Relaxed surfaces of Cr4VCuS8 (P3m1)

Miller indices refer to the conventional cell with roughly a = 6.9 Å, c = 5.9 Å. A slab's termination, or an adsorbate's site, needn't be the most stable one. Unless it was free, the lattice is the bulk crystal's, which may come from another functional.

A (01-11) slab (24 Cr, 6 Cu, 48 S and 6 V atoms), relaxed in r2SCAN with the first 28 atoms held:
84
Lattice="9.0499 0 0 -3.7023 12.7701 0 0 0 25.5982" pbc="T T F"
S 6.604 4.807 11.448
S 0.227 11.192 11.448
S 5.129 1.669 11.534
S -1.247 8.054 11.534
V -0.172 3.831 11.725
Cr 4.335 3.863 11.737
Cr -2.041 10.248 11.737
V 2.502 10.216 11.725
Cr 3.016 0.692 11.765
Cr 5.69 7.077 11.765
S 3.546 6.086 11.922
S -2.83 12.471 11.922
S 2.099 2.937 11.972
S 4.773 9.322 11.972
Cu 8.532 0.302 13.484
S 7.872 2.486 13.518
S 0.166 5.564 13.481
Cu 2.156 6.687 13.484
S 1.496 8.871 13.518
S 2.84 11.949 13.481
Cr 5.639 1.452 13.806
Cr 6.985 4.73 13.822
Cr -0.737 7.837 13.806
Cr 0.609 11.115 13.822
S 4.846 3.733 14.11
S -1.53 10.118 14.11
S 3.428 0.514 14.15
S 6.101 6.899 14.15
S 8.766 0.136 7.34
S 1.301 3.24 7.273
S 2.39 6.521 7.34
S 3.975 9.625 7.273
S 7.244 4.535 7.454
S 0.867 10.92 7.454
S 5.813 1.363 7.588
S -0.563 7.748 7.588
Cr 8.028 2.35 7.684
Cr 0.3 5.486 7.71
Cr 1.652 8.735 7.684
Cr 2.973 11.871 7.71
V 3.645 2.237 7.837
V 6.319 8.622 7.837
Cu 6.036 5.063 9.208
Cu -0.34 11.449 9.208
S 3.914 4.032 9.322
S -2.462 10.417 9.322
S 2.539 0.876 9.376
S 5.213 7.261 9.376
Cr 1.637 3.17 9.638
Cr 2.952 6.282 9.628
Cr 4.31 9.555 9.638
Cr -3.424 12.667 9.628
S -0.499 2.166 9.944
S 2.175 8.551 9.944
S 0.753 5.351 9.98
S 3.427 11.736 9.98
S 1.466 3.216 15.572
S 2.914 6.359 15.601
S 4.14 9.601 15.572
S -3.462 12.744 15.601
Cr -0.655 2.273 15.942
Cr 0.65 5.389 15.897
Cr 2.018 8.658 15.942
Cr 3.324 11.774 15.897
V 5.159 5.377 15.995
V -1.217 11.762 15.995
S 6.236 1.258 16.117
S 7.471 4.489 16.133
S -0.14 7.643 16.117
S 1.094 10.874 16.133
Cu 4.433 2.036 17.06
Cu -1.944 8.421 17.06
S 2.834 0.669 17.738
S 5.508 7.054 17.738
Cr 1.98 2.999 17.764
S 4.219 4.108 17.794
Cr 4.654 9.384 17.764
S -2.158 10.493 17.794
Cr 3.21 6.335 17.875
Cr -3.166 12.72 17.875
S 1.195 5.201 18.206
S 3.869 11.586 18.206
S -0.165 2.131 18.277
S 2.509 8.516 18.277

A (11-20) slab (16 Cr, 4 Cu, 32 S and 4 V atoms), relaxed in r2SCAN:
56
Lattice="5.7819 0 0 -0.013 11.9667 0 0 0 28.5692" pbc="T T F"
S 4.717 10.875 7.17
S 1.377 6.95 7.489
Cr 0.08 8.92 7.631
Cu 3.439 10.056 8.762
S 4.742 1.935 8.88
S 1.465 4.147 9.041
Cr 0.077 5.971 9.2
S 4.431 7.92 9.163
S 1.313 9.992 9.177
Cr 5.633 11.887 9.152
V 2.756 6.125 9.271
Cr 0.055 2.971 10.613
S 4.374 4.97 10.718
S 1.343 0.938 10.812
S 1.319 7.008 10.889
Cr 0.015 9.028 10.936
S 4.312 10.949 10.85
V 2.825 0.07 12.535
S 4.414 1.936 12.459
S 1.193 3.976 12.494
Cu 3.375 3.978 12.539
Cr 5.764 11.904 12.531
Cr 5.744 5.993 12.589
S 4.5 7.992 12.581
S 1.385 10.001 12.613
S 1.308 0.989 14.211
S 4.32 11.009 14.244
Cr 5.745 3.009 14.254
S 4.327 5.026 14.326
Cr 5.739 8.992 14.316
S 1.301 6.972 14.358
Cr 5.751 0.01 15.98
S 4.506 2.009 15.988
S 1.391 4.017 15.957
Cr 5.771 5.921 16.038
V 2.819 6.053 16.034
Cu 3.368 9.961 16.03
S 4.407 7.92 16.111
S 1.187 9.96 16.075
Cr 0.022 3.045 17.633
S 1.325 1.025 17.68
S 4.318 4.965 17.719
S 1.337 6.921 17.757
S 4.368 10.953 17.851
Cr 0.049 8.954 17.956
V 2.762 0.142 19.298
S 4.437 1.936 19.406
S 1.32 4.009 19.392
Cr 5.64 5.903 19.417
Cr 0.07 11.955 19.369
S 1.459 10.13 19.528
S 4.736 7.918 19.689
Cu 3.446 4.073 19.805
Cr 0.087 2.937 20.939
S 1.383 0.967 21.081
S 4.723 4.892 21.399

A (02-21) slab (32 Cr, 8 Cu, 64 S and 8 V atoms), relaxed in r2SCAN with the first 52 atoms held:
112
Lattice="13.4978 0 0 3.5799 13.3737 0 0 0 24.5661" pbc="T T F"
S 8.256 1.423 10.963
S 1.553 1.457 11.032
S 9.275 4.735 10.953
S 2.362 4.765 11.049
S 3.343 8.144 11.032
S 10.046 8.11 10.963
S 11.065 11.422 10.953
S 4.152 11.452 11.049
Cr 10.333 2.645 11.284
Cr 3.547 2.731 11.267
Cr 4.448 5.987 11.259
Cr 11.234 6.015 11.314
Cr 12.123 9.332 11.284
Cr 5.337 9.417 11.267
Cr 6.238 12.674 11.259
Cr 13.024 12.702 11.314
S 4.737 0.624 11.517
S 5.663 3.852 11.498
S 6.527 7.311 11.517
S 7.453 10.539 11.498
S 11.398 0.582 11.597
S 12.456 3.885 11.564
S 13.187 7.269 11.597
S 14.246 10.572 11.564
Cu 7.412 5.252 11.949
Cu 9.202 11.939 11.949
V 1.132 3.281 12.617
V 2.922 9.967 12.617
S 3.303 2.754 13.631
S 4.322 6.067 13.621
S 5.092 9.441 13.631
S 6.112 12.754 13.621
S 10.098 2.788 13.7
S 10.907 6.096 13.717
S 11.887 9.475 13.7
S 12.696 12.783 13.717
Cr 11.202 0.632 13.927
Cr 12.091 4.062 13.935
Cr 12.992 7.319 13.927
Cr 13.881 10.749 13.935
Cr 4.491 0.659 13.983
Cr 5.379 3.977 13.953
Cr 6.281 7.346 13.983
Cr 7.169 10.664 13.953
S 13.281 1.955 14.186
S 7.502 5.216 14.232
S 14.207 5.184 14.167
S 15.071 8.642 14.186
S 9.292 11.903 14.232
S 15.997 11.871 14.167
S 6.444 1.914 14.266
S 8.234 8.601 14.266
S 14.371 3.366 8.046
S 1.805 6.683 8.029
S 16.161 10.053 8.046
S 3.595 13.37 8.029
S 6.603 0.147 8.321
S 7.425 3.342 8.301
S 8.393 6.834 8.321
S 9.215 10.029 8.301
Cr 1.843 1.352 8.734
Cr 8.564 1.354 8.68
Cr 9.253 4.701 8.705
Cr 3.633 8.039 8.734
Cr 10.354 8.041 8.68
Cr 11.043 11.388 8.705
S 10.687 2.538 8.781
Cr 2.71 4.609 8.771
S 11.562 5.93 8.793
S 12.477 9.225 8.781
Cr 4.5 11.296 8.771
S 13.352 12.617 8.793
S 3.925 2.553 8.871
S 4.677 5.923 8.901
S 5.715 9.24 8.871
S 6.467 12.609 8.901
V 11.699 0.48 9.248
Cu 12.585 3.869 9.208
V 13.489 7.167 9.248
Cu 14.375 10.555 9.208
V 6.057 1.941 9.92
V 7.847 8.627 9.92
Cu 2.605 6.548 14.899
Cu 4.395 13.235 14.899
V 9.559 4.618 15.451
V 11.349 11.304 15.451
S 10.965 0.757 16.291
S 5.141 4.072 16.327
S 11.777 4.11 16.295
S 12.755 7.444 16.291
S 6.931 10.759 16.327
S 13.567 10.797 16.295
S 4.18 0.81 16.365
Cu 8.851 1.307 16.444
S 5.97 7.497 16.365
Cu 10.64 7.994 16.444
Cr 6.232 1.979 16.499
Cr 13.006 2.013 16.496
Cr 13.891 5.327 16.468
Cr 7.03 5.438 16.473
Cr 8.022 8.666 16.499
Cr 14.796 8.7 16.496
Cr 15.68 12.014 16.468
Cr 8.82 12.125 16.473
S 8.259 3.376 17
S 9.137 6.458 16.983
S 10.049 10.063 17
S 10.927 13.145 16.983
S 2.24 6.634 17.067
S 4.03 13.321 17.067
S 1.17 3.351 17.209
S 2.96 10.038 17.209

A (10-10) slab (8 Cr, 2 Cu, 16 S and 2 V atoms), relaxed in r2SCAN with the first 9 atoms held:
28
Lattice="5.7819 0 0 0 6.962 0 0 0 25.5644" pbc="T T F"
Cr 0.032 1.777 11.232
Cr 0.032 5.185 11.232
S 4.56 3.481 12.228
S 4.457 0 12.301
S 1.371 1.696 13.263
S 1.371 5.266 13.263
V 2.883 0 14.187
Cr 0.021 3.481 14.214
Cr 0.064 0 14.298
S 1.428 1.853 7.332
S 1.428 5.109 7.332
Cr 0.29 0 8.262
Cr 0.164 3.481 8.443
V 2.844 3.481 8.413
S 4.462 1.756 9.12
S 4.462 5.207 9.12
S 1.32 0 10.286
Cu 3.504 0 10.252
S 1.476 3.481 10.35
S 4.363 1.723 15.161
S 4.363 5.239 15.161
S 1.468 0 16.175
S 1.298 3.481 16.214
Cu 3.447 3.481 16.495
Cr 5.718 1.706 17.043
Cr 5.718 5.256 17.043
S 4.843 0 18.228
S 4.75 3.481 18.254
